Relaxed structures from a DFT study of MeOH adsorbed on Ge(100)-(2×1), with one Cl on each dimer atom

They can include metastable forms and reference structures, such as a clean host or a free molecule. Learned potentials proposed many of the starting structures, and made any amorphous part.

A slab (CCl8Ge56H20O), relaxed in r2SCAN+rVV10 with the first 32 atoms held:
86
Lattice="11.3135 0 0 0 11.3135 0 0 0 28" pbc="T T F"
H 3.676 0.848 5.005
H 9.331 0.846 5
H 4.809 1.98 5.005
H 10.467 1.982 5
H 0.846 3.675 5
H 6.505 3.676 5.005
H 1.982 4.811 5
H 7.637 4.809 5.005
H 3.675 6.503 5
H 9.333 6.505 5.005
H 4.811 7.639 5
H 10.465 7.637 5.005
H 0.848 9.333 5.005
H 6.503 9.331 5
H 1.98 10.465 5.005
H 7.639 10.467 5
Ge 2.828 0 5.937
Ge 8.485 0 5.937
Ge 0 2.828 5.937
Ge 5.657 2.828 5.937
Ge 2.828 5.657 5.937
Ge 8.485 5.657 5.937
Ge 0 8.485 5.937
Ge 5.657 8.485 5.937
Ge 1.414 1.414 7.351
Ge 7.071 1.414 7.351
Ge 4.243 4.243 7.351
Ge 9.899 4.243 7.351
Ge 1.414 7.071 7.351
Ge 7.071 7.071 7.351
Ge 4.243 9.899 7.351
Ge 9.899 9.899 7.351
Ge 11.298 0.013 8.757
Ge 8.498 2.813 8.757
Ge 2.808 2.855 8.758
Ge 0.026 5.637 8.758
Ge 5.63 5.676 8.757
Ge 2.847 8.459 8.756
Ge 8.473 8.5 8.758
Ge 5.672 11.302 8.758
Ge 4.244 1.431 10.097
Ge 7.055 4.24 10.095
Ge 9.916 7.072 10.097
Ge 1.412 9.883 10.095
Ge 9.909 1.424 10.227
Ge 4.221 7.049 10.249
Ge 7.067 9.896 10.227
Ge 1.428 4.256 10.255
Ge 2.825 0.002 11.444
Ge 8.488 5.653 11.444
Ge 5.628 2.859 11.498
Ge 0.03 8.456 11.498
Ge 8.491 0.006 11.655
Ge 0.01 2.839 11.687
Ge 5.643 8.472 11.663
Ge 2.824 5.652 11.764
Ge 1.487 1.358 12.992
Ge 7.021 1.474 12.963
Ge 9.843 4.315 12.992
Ge 7.125 7.006 12.966
Ge 9.959 9.85 12.962
Ge 4.178 9.953 12.966
Ge 4.29 4.182 13.122
Ge 1.354 7.119 13.121
Ge 5.183 0.478 14.21
Ge 7.993 3.318 14.234
Ge 8.964 8.011 14.21
Ge 0.49 10.821 14.234
Ge 3.38 2.221 14.282
Ge 6.246 5.126 14.261
Ge 10.707 6.209 14.282
Ge 2.298 9.074 14.261
H 3.478 6.304 15.597
O 2.8 5.625 15.687
Cl 8.44 8.59 16.214
Cl 5.761 11.267 16.214
Cl 8.481 2.754 16.252
Cl 5.985 5.735 16.321
Cl 2.906 8.811 16.321
Cl 11.238 11.309 16.251
Cl 2.883 2.323 16.371
Cl 10.813 5.713 16.37
C 2.637 5.46 17.105
H 1.877 4.702 17.254
H 3.569 5.128 17.565
H 2.306 6.393 17.566

A slab (CCl8Ge56H20O), relaxed in r2SCAN+rVV10 with the first 32 atoms held:
86
Lattice="11.3135 0 0 0 11.3135 0 0 0 28" pbc="T T F"
H 3.676 0.848 5.005
H 9.331 0.846 5
H 4.809 1.98 5.005
H 10.467 1.982 5
H 0.846 3.675 5
H 6.505 3.676 5.005
H 1.982 4.811 5
H 7.637 4.809 5.005
H 3.675 6.503 5
H 9.333 6.505 5.005
H 4.811 7.639 5
H 10.465 7.637 5.005
H 0.848 9.333 5.005
H 6.503 9.331 5
H 1.98 10.465 5.005
H 7.639 10.467 5
Ge 2.828 0 5.937
Ge 8.485 0 5.937
Ge 0 2.828 5.937
Ge 5.657 2.828 5.937
Ge 2.828 5.657 5.937
Ge 8.485 5.657 5.937
Ge 0 8.485 5.937
Ge 5.657 8.485 5.937
Ge 1.414 1.414 7.351
Ge 7.071 1.414 7.351
Ge 4.243 4.243 7.351
Ge 9.899 4.243 7.351
Ge 1.414 7.071 7.351
Ge 7.071 7.071 7.351
Ge 4.243 9.899 7.351
Ge 9.899 9.899 7.351
Ge 11.293 0.026 8.757
Ge 8.503 2.813 8.759
Ge 2.803 2.85 8.755
Ge 0.016 5.637 8.758
Ge 5.642 5.675 8.762
Ge 2.855 8.464 8.756
Ge 8.466 8.499 8.757
Ge 5.677 11.29 8.756
Ge 4.237 1.412 10.08
Ge 7.078 4.247 10.107
Ge 9.896 7.067 10.098
Ge 1.42 9.904 10.078
Ge 9.899 1.425 10.246
Ge 1.411 4.246 10.244
Ge 4.247 7.069 10.249
Ge 7.071 9.89 10.24
Ge 0.01 8.49 11.442
Ge 2.829 0 11.459
Ge 5.642 2.826 11.453
Ge 8.491 5.659 11.5
Ge 11.307 2.843 11.712
Ge 2.82 5.662 11.696
Ge 5.668 8.476 11.711
Ge 8.491 11.303 11.682
Ge 1.474 1.351 12.999
Ge 6.983 1.445 12.974
Ge 4.298 4.18 12.999
Ge 1.32 7.129 12.994
Ge 9.969 9.821 12.981
Ge 4.173 9.953 13
Ge 9.84 4.319 13.062
Ge 7.146 7.005 13.053
Ge 7.927 3.311 14.218
Ge 2.296 8.999 14.24
Ge 0.52 10.786 14.238
Ge 5.113 0.517 14.252
Ge 3.345 2.303 14.25
Ge 6.155 5.125 14.28
Ge 10.809 6.189 14.348
Ge 9.007 8 14.305
Cl 0.523 5.575 16.145
Cl 8.306 8.955 16.108
Cl 8.424 2.642 16.24
Cl 5.584 0.056 16.301
Cl 2.853 2.741 16.298
Cl 5.466 5.579 16.27
Cl 2.836 8.539 16.274
Cl 0.018 11.303 16.269
H 8.553 4.842 16.422
O 8.73 5.792 16.39
C 8.927 6.186 17.754
H 9.579 7.054 17.766
H 7.969 6.447 18.213
H 9.403 5.381 18.318

A slab (CCl8Ge56H20O), relaxed in r2SCAN+rVV10 with the first 32 atoms held:
86
Lattice="11.3135 0 0 0 11.3135 0 0 0 28" pbc="T T F"
H 3.676 0.848 5.005
H 9.331 0.846 5
H 4.809 1.98 5.005
H 10.467 1.982 5
H 0.846 3.675 5
H 6.505 3.676 5.005
H 1.982 4.811 5
H 7.637 4.809 5.005
H 3.675 6.503 5
H 9.333 6.505 5.005
H 4.811 7.639 5
H 10.465 7.637 5.005
H 0.848 9.333 5.005
H 6.503 9.331 5
H 1.98 10.465 5.005
H 7.639 10.467 5
Ge 2.828 0 5.937
Ge 8.485 0 5.937
Ge 0 2.828 5.937
Ge 5.657 2.828 5.937
Ge 2.828 5.657 5.937
Ge 8.485 5.657 5.937
Ge 0 8.485 5.937
Ge 5.657 8.485 5.937
Ge 1.414 1.414 7.351
Ge 7.071 1.414 7.351
Ge 4.243 4.243 7.351
Ge 9.899 4.243 7.351
Ge 1.414 7.071 7.351
Ge 7.071 7.071 7.351
Ge 4.243 9.899 7.351
Ge 9.899 9.899 7.351
Ge 11.293 0.019 8.757
Ge 2.809 2.848 8.757
Ge 8.505 2.808 8.757
Ge 0.02 5.637 8.757
Ge 5.638 5.676 8.758
Ge 2.847 8.466 8.757
Ge 8.466 8.504 8.758
Ge 5.676 11.295 8.757
Ge 4.242 1.415 10.092
Ge 7.071 4.24 10.093
Ge 9.901 7.071 10.093
Ge 1.413 9.899 10.092
Ge 9.9 1.415 10.243
Ge 1.413 4.242 10.243
Ge 4.241 7.07 10.241
Ge 7.072 9.901 10.242
Ge 2.825 0.002 11.463
Ge 5.657 2.826 11.468
Ge 8.487 5.654 11.464
Ge 0.001 8.485 11.469
Ge 8.486 0.002 11.698
Ge 0.001 2.828 11.699
Ge 2.827 5.657 11.697
Ge 5.655 8.488 11.691
Ge 1.479 1.351 13.012
Ge 7.006 1.476 13.012
Ge 4.303 4.176 13.007
Ge 9.837 4.307 13.012
Ge 7.136 7.012 12.998
Ge 1.352 7.134 13.012
Ge 9.965 9.838 13.009
Ge 4.179 9.967 13
Ge 6.18 5.138 14.247
Ge 5.138 0.514 14.269
Ge 3.356 2.301 14.266
Ge 7.961 3.351 14.262
Ge 10.789 6.183 14.265
Ge 9.004 7.966 14.259
Ge 2.314 9.007 14.261
Ge 0.526 10.788 14.265
Cl 2.832 2.833 16.283
Cl 8.467 2.84 16.288
Cl 5.657 5.664 16.276
Cl 11.307 5.67 16.289
Cl 2.868 8.498 16.277
Cl 8.435 8.492 16.265
Cl -0.001 11.305 16.284
Cl 5.649 11.258 16.272
H 5.652 8.273 17.344
O 5.743 8.66 18.22
H 7.072 7.157 18.822
C 6.127 7.627 19.116
H 5.358 6.851 19.202
H 6.258 8.091 20.092
